Relaxed surfaces of YMoB4 (Pbam)

Miller indices refer to the conventional cell with roughly a = 6.0 Å, b = 11.7 Å, c = 3.6 Å. A slab's termination, or an adsorbate's site, needn't be the most stable one. Unless it was free, the lattice is the bulk crystal's, which may come from another functional.

A (121) slab (64 B, 16 Mo and 16 Y atoms), relaxed in r2SCAN+rVV10 with the first 38 atoms held:
96
Lattice="7.0193 0 0 -3.2949 13.1734 0 0 0 26.138" pbc="T T F"
Mo 3.958 1.173 11.079
B 1.06 9.452 11.129
B 2.235 8.147 11.233
Mo 2.632 3.252 11.284
B -1.055 12.709 11.425
B 0.475 2.344 11.721
Mo 0.053 7.406 11.743
B 1.776 1.164 11.978
B 5.329 5.851 12.117
Y 3.234 12.937 12.078
B 1.523 10.818 12.173
Y -1.206 10.149 12.347
B 0.544 12.333 12.314
B 3.536 8.592 12.357
Y 2.639 5.992 12.75
B 4.916 7.549 12.74
B 0.889 3.808 12.783
B -0.09 5.323 12.924
Y 5.218 3.204 13.019
B 3.123 10.29 12.98
B 2.951 1.804 13.119
B 4.253 0.623 13.376
Mo 1.38 8.735 13.354
B 2.488 3.432 13.672
Mo -1.199 12.889 13.813
B -0.802 7.994 13.863
Mo 0.77 1.794 14.018
B 0.373 6.689 13.968
B 4.102 11.251 14.16
B 5.632 0.886 14.456
Mo 5.21 5.948 14.477
B 3.639 12.879 14.712
Y 1.372 11.479 14.812
B 3.467 4.393 14.851
B -0.339 9.36 14.907
B -1.318 10.875 15.048
B 1.674 7.134 15.092
Y 3.951 8.691 15.082
B -0.519 4.561 7.981
Mo -2.372 11.298 8.072
B 0.727 3.446 8.217
Mo 5.762 2.53 8.384
B 2.719 10.772 8.423
B -0.905 6.103 8.523
B 3.911 9.471 8.545
Mo 4.402 4.701 8.606
B 4.174 0.994 8.802
B 2.253 3.767 9.006
Mo 1.811 8.776 9.079
B 3.587 2.598 9.168
Y 1.38 1.166 9.325
B 0.118 7.239 9.376
B 3.314 12.245 9.526
B 5.694 0.57 9.618
Y 0.582 11.624 9.6
B -1.683 10.003 9.703
Y 4.514 7.422 10.028
B -0.282 8.993 9.993
B 2.698 5.248 10.084
B 1.786 6.757 10.175
B -2.056 11.734 10.284
B 4.825 3.282 10.356
Y 0.099 4.668 10.394
B 6.119 2.077 10.642
Mo 3.234 10.207 10.604
B 4.348 4.888 10.933
Y 0.782 4.507 15.431
B 6.049 2.364 15.512
B 3.054 6.065 15.466
B 5.064 3.879 15.638
Y 3.339 1.793 15.67
B 1.225 8.828 15.772
B 1.09 0.337 15.873
Mo -0.505 7.278 16.155
B -0.908 12.317 16.152
B 0.608 1.973 16.438
B 4.332 6.512 16.543
B 5.527 5.21 16.649
Mo 3.943 11.398 16.565
Mo 5.905 0.341 16.77
B 2.242 9.834 16.971
Mo 3.325 4.497 17.311
B 0.551 12.617 17.253
B 1.858 11.481 17.375
B 4.721 7.931 17.534
Y -0.559 10.041 17.479
B 1.649 2.994 17.586
B 3.823 9.371 17.579
B -0.135 5.611 17.73
Y 2.117 7.177 17.772
B 4.133 1.007 17.992
B 1.232 4.659 17.989
B 5.328 6.359 18
B 3.269 2.441 18.131
Y 5.864 3.091 18.135
Y 1.59 0.41 18.37

A (231) slab (96 B, 24 Mo and 24 Y atoms), relaxed in r2SCAN+rVV10:
144
Lattice="9.4066 0 0 -1.0691 13.5371 0 0 0 27.3408" pbc="T T F"
B 0.703 6.006 7.821
B 1.403 4.63 8.032
B 0.751 7.604 8.063
Y 3.368 6.418 8.315
Y 5.197 13.193 8.356
B 2.732 2.127 8.525
B 0.001 8.984 8.515
B 7.665 2.049 8.563
B 6.102 5.868 8.593
Mo 7.989 7.004 8.636
B 4.485 8.794 8.587
B 7.958 12.525 8.595
Mo 1.472 0.298 8.726
Mo 0.477 2.561 8.667
B 8.607 0.642 8.927
Mo 2.239 9.134 8.88
Y 5.293 3.227 9.02
B 2.491 3.782 8.981
B 5.71 7.587 8.978
B 3.685 0.858 9.064
Y 7.03 10.005 9.064
B 4.25 10.362 9.121
B 7.916 3.373 9.703
B 7.232 5.002 9.663
B 0.358 10.19 9.737
B -0.325 11.82 9.752
Y 2.402 11.974 10.283
B 4.871 0.852 10.385
B 0.106 1.054 10.446
B 3.296 4.61 10.426
Y 0.56 5.221 10.361
B 2.017 7.666 10.436
B 5.097 11.318 10.398
B 6.739 7.781 10.471
Mo -0.306 8.14 10.632
Mo 7.181 1.377 10.694
Mo 5.266 5.887 10.686
Mo 7.105 12.652 10.708
B 7.623 6.284 10.828
B 9.169 2.718 10.944
B 4.774 12.991 10.921
B 2.974 6.358 11.039
B 1.625 9.396 10.993
B 0.005 13.194 10.965
Y 2.481 2.06 11.125
Y 4.354 8.797 11.203
B 5.197 2.195 11.643
B 4.494 3.837 11.609
B 7.094 9.006 11.702
B 6.35 10.657 11.697
Y 7.214 4.05 12.268
B 8.585 6.482 12.314
Y -0.367 10.801 12.276
B 0.5 3.474 12.432
B 2.354 10.141 12.448
B 1.049 13.202 12.402
B 5.66 13.391 12.415
B 3.951 6.562 12.523
Mo 4.415 0.198 12.657
Mo 2.511 4.713 12.665
Mo 6.278 6.957 12.674
Mo 4.34 11.461 12.68
B 6.396 1.52 12.946
B 4.841 5.084 12.851
B 8.285 8.205 12.893
B 2.014 11.81 12.937
B 6.648 12.009 12.943
B 0.191 5.2 13.025
Y 9.125 0.868 13.082
Y 1.548 7.621 13.099
B 2.425 1.003 13.629
B 1.692 2.672 13.602
B 4.295 7.811 13.739
B 3.562 9.48 13.711
Y 4.439 2.862 14.242
B 5.796 5.283 14.315
Y 6.268 9.615 14.259
B 7.108 2.278 14.448
B -0.41 8.963 14.395
B 7.676 12.012 14.397
B 2.903 12.21 14.403
B 1.145 5.399 14.49
Mo 9.115 3.526 14.666
Mo 3.475 5.77 14.676
Mo 1.572 10.285 14.684
Mo 0.577 12.559 14.66
B 2.035 3.921 14.818
B 3.633 0.342 14.893
B 5.486 7.009 14.909
B -0.742 10.629 14.926
B 3.868 10.818 14.939
B 6.808 4.001 15.027
Y 8.179 6.433 15.073
Y 5.285 13.219 15.065
B 8.299 1.477 15.639
B 7.974 13.363 15.643
B 1.493 6.646 15.731
B 0.789 8.288 15.698
Y 1.633 1.686 16.138
Y 3.505 8.423 16.216
B 4.362 1.087 16.348
B 3.013 4.125 16.301
B 6.224 7.765 16.397
B 4.912 10.826 16.376
B 0.143 11.029 16.42
B 7.77 4.199 16.513
Mo 8.212 9.106 16.647
Mo 7.219 11.368 16.633
Mo 6.292 2.343 16.709
Mo 0.721 4.596 16.655
B 8.654 2.702 16.869
B 3.969 2.817 16.905
B 2.69 5.873 16.914
B 5.88 9.429 16.895
B -0.18 12.702 16.943
Y 5.427 5.262 16.98
B 1.115 9.631 16.956
Y 2.515 12.046 17.058
B 5.628 0.293 17.604
B 7.477 7.11 17.637
B 5.242 12.2 17.589
B 8.161 5.481 17.678
B 1.737 0.121 18.22
Y 8.364 0.478 18.277
Y 0.693 7.256 18.321
B 2.301 9.625 18.276
B 0.276 2.896 18.362
B 3.496 6.701 18.36
B 6.786 9.841 18.413
Mo 3.748 1.349 18.461
Mo 4.515 10.185 18.615
Mo 7.404 3.479 18.705
B -0.115 4.615 18.748
Mo 5.509 7.922 18.674
B 6.366 11.495 18.746
B 5.986 1.499 18.825
B 1.502 1.689 18.753
B 3.254 8.356 18.815
B 7.728 8.434 18.778
Y 2.618 4.065 19.026
Y -0.28 10.827 18.985
B 5.236 2.879 19.278
B 4.584 5.853 19.308
B 5.284 4.477 19.519

A (061) slab (96 B, 24 Mo and 24 Y atoms), relaxed in r2SCAN+rVV10:
144
Lattice="6.0166 0 0 0 24.6108 0 0 0 26.9043" pbc="T T F"
Y 5.276 4.813 7.705
B 3.642 6.873 7.92
B 2.979 3.062 8.141
B 1.289 3.094 8.19
Mo 2.226 5.136 8.332
B 0.764 6.781 8.327
Mo 3.795 8.993 8.586
B 5.242 7.292 8.724
B 2.262 7.38 8.842
B 4.643 11.074 8.845
B 2.966 11.068 8.871
Y 0.782 9.536 9.116
Y 5.288 1.563 9.3
Y 3.788 13.667 9.299
B 5.391 15.806 9.519
B 3.72 3.761 9.557
B 0.782 3.841 9.758
B 5.863 11.933 9.756
B 1.754 11.957 9.814
B 1.24 24.383 9.841
B 2.898 24.385 9.83
Mo 2.227 1.875 9.869
B 2.267 15.743 9.889
Mo 0.796 14.088 9.992
Mo 3.785 6.105 10.08
Mo 5.263 18.013 10.155
B 3.802 16.284 10.265
B 5.209 4.157 10.383
B 4.745 8.177 10.409
B 0.762 16.357 10.38
B 0.07 20.092 10.441
B 4.404 20.101 10.43
B 2.316 4.28 10.535
B 2.819 8.167 10.462
Y 2.255 18.56 10.675
Y 0.771 6.376 10.889
Y 5.267 22.754 10.878
B 3.726 0.457 11.157
Y 3.767 10.586 11.263
B 5.329 12.775 11.27
B 3.169 20.97 11.339
B 0.79 0.575 11.36
B 2.224 12.846 11.418
B 1.296 20.978 11.405
Mo 2.238 23.161 11.528
B 5.874 8.814 11.627
Mo 3.756 2.793 11.673
B 1.71 8.829 11.697
Mo 5.258 15.134 11.689
Mo 0.774 10.998 11.801
B 5.208 0.891 11.971
B 4.719 4.964 11.988
B 0.22 17.205 12.016
B 4.297 17.222 11.965
B 2.319 0.983 12.148
B 2.854 5.009 12.06
B 3.833 13.221 12.07
B 0.696 13.322 12.196
Y 0.762 3.137 12.405
Y 2.248 15.432 12.461
Y 5.281 19.641 12.837
B 3.709 21.81 12.847
Y 3.77 7.455 12.929
B 0.816 21.9 12.972
B 5.342 9.612 13.116
B 3.166 17.853 13.198
B 1.711 5.637 13.345
B 5.858 5.599 13.262
B 2.203 9.701 13.275
B 1.321 17.864 13.263
Mo 3.762 24.13 13.29
Mo 2.255 20.021 13.399
Mo 5.263 11.942 13.506
B 4.719 1.716 13.559
B 2.85 1.753 13.642
Mo 0.754 7.834 13.615
B 4.329 14.1 13.641
B 5.211 22.263 13.629
B 0.158 14.11 13.706
B 2.333 22.351 13.788
B 3.824 10.064 13.932
Y 0.762 24.509 13.976
B 0.701 10.153 14.057
Y 2.273 12.323 14.067
Y 5.256 16.532 14.443
Y 3.771 4.216 14.5
B 3.705 18.642 14.708
B 5.862 2.344 14.844
B 5.327 6.37 14.757
B 0.824 18.742 14.834
B 1.711 2.389 14.916
B 2.199 6.462 14.933
B 1.289 14.742 14.94
B 3.228 14.758 14.888
Mo 3.782 20.966 15.103
Mo 0.748 4.56 15.232
Mo 2.249 16.829 15.215
B 4.718 23.135 15.208
B 2.865 23.15 15.277
Mo 5.246 8.803 15.376
B 3.798 6.777 15.544
B 4.304 10.985 15.499
B 5.232 19.118 15.486
B 0.16 10.993 15.566
B 2.32 19.189 15.634
Y 0.759 21.377 15.641
B 0.718 6.896 15.747
Y 3.779 0.977 16.015
Y 2.258 9.209 16.026
Y 5.263 13.403 16.23
B 5.325 3.073 16.369
B 5.827 23.796 16.442
B 2.2 3.196 16.521
B 1.396 11.862 16.474
B 3.078 11.871 16.463
B 3.77 15.606 16.524
B 1.736 23.787 16.495
B 0.794 15.679 16.64
Mo 2.255 13.95 16.75
Mo 0.776 1.247 16.824
Mo 3.804 17.875 16.913
Mo 5.235 5.477 17.036
B 5.275 16.22 17.015
B 3.79 3.512 17.147
B 4.249 7.581 17.063
B 5.907 7.579 17.074
B 2.855 20.031 17.148
B 4.763 20.007 17.09
B 0.712 3.592 17.348
B 2.383 16.158 17.385
Y 2.28 5.789 17.605
Y 0.78 18.297 17.605
Y 3.79 22.427 17.788
B 5.974 20.896 18.033
B 1.635 20.889 18.059
B 5.27 24.584 18.062
B 2.234 0.061 18.181
Mo 0.786 22.97 18.318
B 3.772 0.572 18.577
Mo 5.234 2.216 18.572
B 4.298 4.259 18.714
B 5.987 4.291 18.763
B 0.633 0.479 18.984
Y 2.267 2.54 19.2

A (051) slab (96 B, 24 Mo and 24 Y atoms), relaxed in r2SCAN+rVV10:
144
Lattice="6.0166 0 0 0 21.492 0 0 0 27.0253" pbc="T T F"
Y 3.742 2.254 7.682
B 5.382 4.345 7.691
B 2.248 4.293 8.095
Mo 5.241 6.55 8.143
B 0.065 0.542 8.292
B 1.744 0.57 8.321
Mo 0.781 2.637 8.265
B 0.049 8.66 8.288
B 4.385 8.661 8.269
B 3.79 4.839 8.428
B 0.747 4.933 8.549
Y 2.234 7.134 8.649
Y 5.243 11.307 8.56
B 3.639 13.467 8.637
B 0.743 13.421 9.008
B 3.168 9.604 9.12
Mo 3.767 15.731 9.107
B 1.26 9.631 9.168
Mo 2.216 11.787 9.225
B 2.944 17.842 9.24
B 4.629 17.837 9.232
B 5.227 14.008 9.32
B 2.251 14.08 9.447
Y 3.763 20.513 9.495
B 5.307 1.359 9.616
Y 0.759 16.32 9.575
B 2.231 1.463 9.805
Mo 5.242 3.764 9.909
B 4.286 5.877 10.021
B 0.19 5.871 10.079
B 1.721 18.803 10.14
B 5.862 18.784 10.085
Mo 0.775 20.995 10.113
B 3.816 1.846 10.403
B 0.694 1.977 10.534
B 3.699 10.569 10.58
Y 2.241 4.099 10.675
Y 5.262 8.365 10.696
B 0.789 10.638 10.735
Mo 3.778 12.961 10.847
B 2.795 15.056 11.016
B 4.731 15.073 10.959
B 1.304 6.637 11.237
B 3.15 6.608 11.173
Mo 2.231 8.824 11.21
B 5.203 11.06 11.356
B 2.314 11.174 11.48
B 5.332 19.759 11.527
Y 0.769 13.307 11.608
Y 3.749 17.572 11.652
B 2.201 19.846 11.661
Mo 5.27 0.609 11.804
B 4.31 2.802 11.92
B 0.159 2.839 11.995
B 5.863 15.804 12.119
B 1.689 15.824 12.184
Mo 0.766 18.008 12.181
B 3.818 20.26 12.289
B 0.693 20.361 12.444
Y 2.247 1.039 12.51
Y 5.25 5.346 12.592
B 3.684 7.517 12.588
B 0.809 7.619 12.718
Mo 3.764 9.878 12.845
B 4.724 12.035 12.863
B 2.852 12.072 12.932
B 3.17 3.552 13.148
B 1.293 3.59 13.222
Mo 2.245 5.765 13.221
B 5.197 8.027 13.353
B 2.315 8.129 13.481
Y 0.76 10.288 13.486
Y 3.769 14.553 13.539
B 5.324 16.712 13.545
B 2.189 16.814 13.672
Mo 5.254 19.076 13.805
B 4.301 21.251 13.803
B 0.161 21.289 13.878
B 5.86 12.769 14.094
B 1.716 12.806 14.163
Mo 0.756 14.963 14.18
B 3.817 17.222 14.308
B 0.676 17.324 14.437
Y 2.242 19.495 14.433
Y 5.256 2.31 14.515
B 3.702 4.48 14.582
B 0.809 4.581 14.736
Mo 3.775 6.833 14.845
B 4.698 9.016 14.841
B 2.855 9.037 14.907
B 3.167 0.51 15.031
B 1.302 0.547 15.105
Mo 2.262 2.74 15.221
B 5.21 4.995 15.365
Y 0.741 7.269 15.373
Y 3.777 11.533 15.417
B 2.324 5.082 15.498
B 5.322 13.667 15.546
B 2.194 13.781 15.669
Mo 5.239 16.017 15.816
B 4.312 18.204 15.788
B 0.142 18.233 15.853
B 5.803 9.785 16.01
B 1.722 9.768 16.067
Mo 0.77 11.879 16.178
B 3.797 14.203 16.29
Y 2.254 16.476 16.329
B 0.691 14.272 16.446
Y 5.249 20.742 16.35
B 3.702 1.372 16.491
B 0.808 1.503 16.622
Mo 3.783 3.846 16.912
B 4.73 6.038 16.885
B 2.854 6.057 16.94
B 3.198 18.97 16.946
B 1.277 18.964 17.005
Mo 2.234 21.077 17.117
B 5.239 1.886 17.22
B 2.298 1.99 17.409
Y 3.767 8.521 17.45
Y 0.754 4.328 17.531
B 5.259 10.761 17.578
B 2.218 10.833 17.706
B 1.621 7.004 17.793
B 5.953 6.999 17.785
Mo 5.225 13.053 17.8
Mo 0.758 9.11 17.918
B 0.16 15.237 17.906
B 4.268 15.21 17.857
B 3.751 11.42 18.017
B 0.63 11.374 18.389
Y 5.242 17.707 18.377
Y 2.234 13.534 18.465
B 3.755 19.908 18.476
B 0.782 20.002 18.597
B 3.073 2.807 18.734
B 4.752 2.779 18.704
B 3.057 16.181 18.737
Mo 3.789 0.712 18.76
B 1.377 16.18 18.756
Mo 2.233 18.291 18.882
B 5.257 20.548 18.931
Y 0.733 1.095 19.343
B 2.374 20.496 19.335

A (111) slab (64 B, 16 Mo and 16 Y atoms), relaxed in r2SCAN+rVV10 with the first 34 atoms held:
96
Lattice="7.0193 0 0 1.8622 12.0303 0 0 0 27.1769" pbc="T T F"
B 4.35 6.571 11.495
Mo 7.072 9.205 11.707
Y 5.813 12.013 11.672
B 6.115 3.768 11.845
B 3.536 10.499 12.036
Mo 2.632 5.055 12.204
B 1.26 0.264 12.257
B 5.329 7.775 12.425
Mo 3.958 2.984 12.477
B 4.916 9.57 12.646
B 7.494 4.271 12.836
Y 2.639 8.056 13.009
Mo 8.399 10.865 12.974
B 2.24 1.468 13.187
B 6.929 7.445 13.331
B 1.776 3.179 13.355
B 7.908 5.937 13.538
B 6.217 10.259 13.639
Y 6.529 1.838 13.771
Y 5.218 5.402 13.905
B 7.392 9.012 14.037
B 3.839 1.304 14.138
B 2.951 4.062 14.321
B 6.68 11.826 14.345
B 2.488 5.773 14.489
Mo 5.21 8.406 14.701
Y 3.951 11.214 14.667
B 4.253 2.97 14.839
B 1.674 9.701 15.03
Mo 0.77 4.257 15.199
B 8.28 11.496 15.251
B 3.467 6.977 15.419
Mo 2.096 2.186 15.472
B 3.053 8.772 15.64
B 2.777 11.892 7.841
Y 3.148 3.367 7.906
Y 1.83 6.93 8.041
B 3.974 10.617 8.231
B 0.597 2.877 8.425
B 1.482 1.388 8.45
B 6.612 5.623 8.455
Y 5.794 0.855 8.703
B 6.262 7.235 8.726
Mo 1.95 10.092 8.663
B 0.895 4.523 8.811
B 5.344 11.286 9.041
B 3.122 1.018 9.216
Mo 4.567 5.884 9.22
B 7.226 8.554 9.385
Mo 5.843 3.786 9.485
B 6.752 10.366 9.616
B 2.349 5.088 9.805
Y 4.563 8.857 9.977
Mo 3.186 11.681 10.054
B 4.099 2.269 10.17
B 3.627 3.984 10.339
B 1.785 8.246 10.326
B 2.753 6.74 10.526
B 8.041 11.056 10.623
Y 1.393 2.605 10.846
Y 7.131 6.196 10.986
B 2.235 9.796 11.014
B 5.686 2.103 11.157
B 4.804 4.862 11.306
B 6.647 0.599 11.355
B 5.634 3.463 15.869
Y 7.782 7.24 15.92
Mo 6.545 10.069 15.961
B 0.387 0.661 16.204
B 5.08 6.66 16.313
B 6.946 2.349 16.389
B 6.063 5.172 16.519
B 4.358 9.474 16.626
Y 4.619 1.024 16.68
Y 3.309 4.599 16.835
B 5.541 8.216 17.037
B 2.015 0.495 17.132
B 4.819 11.031 17.318
B 1.097 3.258 17.396
B 7.66 4.98 17.516
Y 2.068 10.385 17.64
Mo 3.364 7.641 17.747
B 2.425 2.165 17.844
B 6.876 8.9 18.038
Mo 5.915 3.501 18.195
B 6.486 10.756 18.192
B 1.643 6.273 18.302
B 1.226 7.905 18.401
Mo 0.302 1.329 18.458
B 3.922 2.7 18.624
B 7.49 12.016 18.835
Y 5.985 6.471 18.928
Mo 4.852 9.405 18.864
B 5.228 1.607 18.998
B 3.382 5.871 19
B 4.247 4.483 19.159

A (102) slab (96 B, 24 Mo and 24 Y atoms), relaxed in r2SCAN+rVV10:
144
Lattice="11.6243 0 0 0 12.5646 0 0 0 25.6041" pbc="T T F"
B 6.773 7.972 7.821
Y 4.064 3.305 7.93
B 9.387 9.972 7.976
B 8.152 8.86 8.083
B 11.022 9.571 8.088
Mo 0.966 3.408 8.163
Y 9.922 1.811 8.33
B 5.203 7.806 8.336
Mo 6.733 1.862 8.4
B 2.173 8.448 8.444
B 8.081 7.075 8.539
B 3.524 7.443 8.522
B 0.359 8.138 8.453
Y 1.685 0.396 8.681
Mo 4.861 0.437 8.71
B 6.4 6.602 8.738
B 11.218 6.584 8.749
B 9.475 6.081 8.865
B 3.691 5.673 9.012
Y 7.555 11.447 9.044
Mo 10.575 11.434 9.088
B 0.489 5.169 9.165
B 5.414 5.236 9.176
B 9.354 4.273 9.45
B 2.29 4.639 9.381
Mo 1.013 9.947 9.486
Y 4.064 9.952 9.502
B 6.147 3.702 9.588
B 11.003 3.8 9.578
B 7.99 3.223 9.759
B 2.174 2.761 9.872
B 0.33 2.322 10.01
Y 9.889 8.474 10.044
Mo 6.834 8.635 10.002
B 5.228 2.246 10.056
B 3.56 1.688 10.168
B 8.053 1.421 10.268
B 11.227 0.782 10.438
B 6.356 0.904 10.415
Y 1.765 7.065 10.458
Mo 4.848 7.13 10.464
B 9.441 0.334 10.579
B 3.658 12.476 10.698
Y 7.567 5.665 10.825
B 0.547 11.904 10.833
B 5.428 12.014 10.792
Mo 10.652 5.686 10.869
B 2.253 11.395 10.995
B 9.372 11.119 11.091
Mo 0.98 4.175 11.242
B 11.07 10.594 11.223
Y 4.079 4.247 11.319
B 6.186 10.482 11.268
B 7.977 10.045 11.443
B 2.17 9.617 11.549
Mo 6.776 2.818 11.736
Y 9.869 2.789 11.745
B 5.265 9.04 11.729
B 0.38 9.154 11.667
B 3.569 8.527 11.881
B 8.06 8.24 11.985
B 6.376 7.714 12.118
Y 1.74 1.32 12.173
Mo 4.837 1.33 12.17
B 11.265 7.591 12.175
B 9.467 7.136 12.323
B 3.65 6.71 12.434
B 0.552 6.137 12.609
B 5.455 6.253 12.566
Y 7.552 12.49 12.592
Mo 10.654 12.502 12.583
B 9.377 5.348 12.834
B 2.247 5.616 12.77
B 6.169 4.711 13.038
B 11.072 4.827 12.995
Mo 0.97 11.027 13.021
Y 4.072 11.038 13.012
B 7.974 4.254 13.17
B 2.158 3.828 13.281
B 0.359 3.373 13.429
Mo 6.787 9.634 13.434
Y 9.884 9.644 13.431
B 5.248 3.25 13.486
B 3.564 2.724 13.62
B 8.055 2.437 13.723
B 11.245 1.81 13.937
B 6.359 1.924 13.875
Mo 4.848 8.146 13.868
Y 1.756 8.174 13.859
B 9.454 1.346 14.055
B 3.648 0.918 14.161
B 5.438 0.481 14.336
Y 7.545 6.716 14.285
B 0.554 0.369 14.382
Mo 10.644 6.789 14.362
B 2.252 12.41 14.513
B 9.371 12.133 14.609
Mo 0.972 5.277 14.735
Y 4.057 5.298 14.779
B 6.196 11.514 14.812
B 11.077 11.625 14.771
B 7.967 11.052 14.906
B 2.183 10.629 15.025
Mo 6.776 3.834 15.14
Y 9.86 3.898 15.146
B 5.268 10.06 15.189
B 0.397 10.182 15.167
B 3.571 9.543 15.336
B 8.064 9.276 15.436
B 6.396 8.717 15.548
Mo 4.791 2.328 15.602
Y 1.735 2.49 15.56
B 11.294 8.642 15.594
B 9.45 8.203 15.732
B 3.634 7.741 15.845
B 0.622 7.164 16.026
B 5.477 7.262 16.016
Y 7.56 1.012 16.102
Mo 10.612 1.017 16.118
B 9.334 6.324 16.223
B 2.271 6.691 16.155
B 6.211 5.728 16.428
B 11.136 5.794 16.439
Mo 1.049 12.095 16.516
B 7.934 5.291 16.592
Y 4.07 12.081 16.56
B 2.149 4.883 16.739
B 0.407 4.38 16.855
B 5.224 4.362 16.866
Mo 6.763 10.527 16.894
Y 9.939 10.568 16.924
B 8.101 3.521 17.082
B 3.543 3.889 17.065
B 9.452 2.516 17.161
B 11.266 2.826 17.151
Mo 4.891 9.102 17.204
B 6.421 3.158 17.269
Y 1.702 9.153 17.274
Mo 10.659 7.556 17.441
B 0.602 1.392 17.516
B 3.472 2.104 17.521
B 2.237 0.991 17.628
Y 7.561 7.659 17.674
B 4.851 2.992 17.783

A (112) slab (96 B, 24 Mo and 24 Y atoms), relaxed in r2SCAN+rVV10 with the first 52 atoms held:
144
Lattice="12.5646 0 0 -5.7621 11.7525 0 0 0 25.4651" pbc="T T F"
B 6.252 7.229 10.966
B 9.133 0.62 11.075
Y -1.533 8.649 11.211
B 3.834 10.58 11.201
B 7.13 3.212 11.297
Y -0.068 5.144 11.288
B 7.592 1.42 11.424
B 4.711 6.564 11.533
Mo -0.059 2.07 11.743
B 2.74 9.241 11.733
Y -4.414 11.085 11.723
B 5.343 3.377 11.816
B 3.257 7.54 11.829
B 4.249 4.813 11.934
B 6.138 0.574 11.991
Mo -2.94 6.036 12.027
B 4.826 1.722 12.219
Mo 8.142 8.011 12.183
B 0.953 9.235 12.277
B 1.945 6.508 12.382
B -0.141 10.671 12.395
Mo 11.023 0.226 12.468
Y 9.616 2.963 12.488
B 2.462 4.807 12.478
B 0.49 7.484 12.678
B 3.371 0.875 12.787
Y 5.269 8.904 12.923
B -1.929 10.835 12.914
B 1.368 3.468 13.009
Y 6.735 5.399 13
B 1.83 1.676 13.136
B -1.051 6.819 13.245
B -3.022 9.496 13.445
Y 2.388 11.34 13.436
Mo 6.743 2.325 13.455
B -0.419 3.632 13.528
B -2.505 7.795 13.542
B -1.513 5.068 13.646
B 0.376 0.829 13.704
Mo 3.862 6.291 13.74
B -0.937 1.977 13.932
Mo 2.38 8.266 13.896
B 7.755 9.49 13.989
B 8.747 6.763 14.094
B 6.661 10.926 14.108
Mo 5.261 0.481 14.18
Y 3.854 3.218 14.2
B 9.264 5.062 14.19
B 7.293 7.739 14.39
B 10.174 1.13 14.499
Y -0.493 9.159 14.635
B 4.874 11.09 14.626
B 5.12 1.562 7.912
Y -2.489 8.195 7.891
B 8.108 0.062 7.982
Y -1.097 4.696 7.966
B 6.591 0.741 8.143
B 2.298 5.482 8.141
B 2.742 10.111 8.1
Mo 11.487 1.571 8.374
B 1.811 8.768 8.425
Y 7.17 10.569 8.359
B 4.122 2.803 8.545
B 2.157 7.089 8.476
B -0.671 11.744 8.541
B 3.11 4.116 8.62
Mo 8.611 5.597 8.65
B 3.734 1.15 8.78
Mo 7.202 7.505 8.795
Y 8.56 2.416 9.012
B 0.89 6 9.016
B -0.135 8.712 8.957
B -1.194 10.141 9.036
B 1.376 4.294 9.103
Mo 4.183 11.455 9.05
B -0.536 6.994 9.24
B 2.333 0.308 9.392
B -2.967 10.334 9.436
Y 5.609 4.856 9.504
Y 4.241 8.404 9.467
B 0.301 2.95 9.561
B 0.78 1.142 9.668
B -2.08 6.326 9.821
Mo 5.711 1.845 10.039
B -4.042 8.991 10.018
B -1.472 3.126 10.086
B -3.525 7.298 10.13
Y 1.234 10.758 10.063
B 10.012 4.57 10.223
B 11.91 0.316 10.274
Mo 2.859 5.737 10.34
B 10.585 1.48 10.482
Mo 1.35 7.765 10.472
B 6.725 8.974 10.573
B 8.214 4.549 10.728
B 7.698 6.247 10.66
B 5.632 10.408 10.672
Y 2.767 2.659 10.765
Mo -1.569 11.706 10.776
B 8.185 3.71 14.74
Y 0.987 5.669 14.686
B 8.642 1.94 14.884
B 5.758 7.08 14.984
Mo 0.983 2.591 15.146
Y -3.31 11.62 15.098
B 4.308 8.062 15.233
B 3.804 9.754 15.17
B 6.392 3.888 15.255
B 5.289 5.309 15.318
B 7.19 1.083 15.387
Mo -1.921 6.486 15.416
B 5.846 2.243 15.616
Mo -3.433 8.551 15.605
B 1.987 9.76 15.648
B 2.963 6.995 15.791
B 0.943 11.182 15.802
Mo 12.104 0.668 15.888
B 3.529 5.307 15.902
Y 10.793 3.526 15.997
B 1.521 8.008 16.087
B 4.393 1.399 16.219
B 2.473 3.966 16.333
B -0.886 11.321 16.293
Y 7.707 5.906 16.446
Y 6.331 9.426 16.421
B 2.85 2.221 16.471
B 0.022 7.343 16.655
Y 9.205 0.114 16.808
B 0.772 4.263 16.822
Mo 7.681 2.759 16.88
B -1.43 8.318 16.941
B -1.895 10.038 16.852
B -0.176 5.614 16.972
B 1.38 1.341 17.073
Mo 4.801 6.791 17.051
Mo 3.322 8.707 17.157
B -4.782 11.451 17.207
B -3.649 10.254 17.282
Mo 6.24 0.94 17.429
B 1.571 2.945 17.407
Y 4.847 3.696 17.549
B -2.759 7.288 17.455
B -1.319 6.545 17.587
B -2.874 8.916 17.74
